Na2CaNI (P4/mmm)

The formula and the starting structure were drawn at random, so another structure may well be more stable.

Method
Structure relaxed by PBE in our DFT code. Also run on that structure: mBJ (VASP). Relaxed separately: the machine-learned potential PET-OMat-S and PBE+D2 (Quantum ESPRESSO).

Computing times, on virtual CPUs of a shared Intel Xeon (Granite Rapids) server
Method | k-points | One run
PBE (our DFT code) | 5×5×5 | 4.2 s on 1 CPU
PBE+D2 (Quantum ESPRESSO) | 5×5×5 | not given
mBJ (VASP) | 5×5×5 | not given
PBE0+D4 (our DFT code) | 3×3×3 | 28 s on 1 CPU
PET-OMat-S | n/a | under 1 s on 1 CPU
One run is the wall time to compute the 5-atom cell from scratch, at fixed geometry with those k-points, plus any analysis of its bands, orbitals and charges, which differs between methods.

Spin-orbit coupling is left out of the properties listed below, though the crystal holds I. The formation energy's elemental references include the I2 molecule.

Structure
{"space_group": "P4/mmm (No. 123)", "abc_angstrom": [4.963, 4.963, 4.737], "angles": [90, 90, 90], "sites": [["N", "1c", 0.5, 0.5, 0], ["Na", "2f", 0, 0.5, 0], ["Ca", "1d", 0.5, 0.5, 0.5], ["I", "1b", 0, 0, 0.5]]}

Na has 4 I at 3.43 and 2 N at 2.48 Å; Ca has 4 I at 3.51 and 2 N at 2.37 Å.

Properties
Property | Method and value
Band gap (eV) | PBE gives 0.00, mBJ gives 1.35, PBE+D2 gives 0.00
Formation energy (eV/atom) | PBE gives −0.615, PET-OMat-S gives −0.652, PBE+D2 gives −0.865
Volume per atom (Å³) | PBE gives 23.33, PET-OMat-S gives 23.39, PBE+D2 gives 21.80
Bulk modulus (GPa) | PBE gives 32, PET-OMat-S gives 32
Harmonic-mean electron mass (m_e) | mBJ gives 0.323
Harmonic-mean hole mass (m_e) | mBJ gives 0.79
Highest TO phonon at Γ (cm⁻¹) | PBE gives 296, PET-OMat-S gives 320

It has no band gap in PBE.

Stability
At 0 K, PBE finds no imaginary vibration at the zone centre.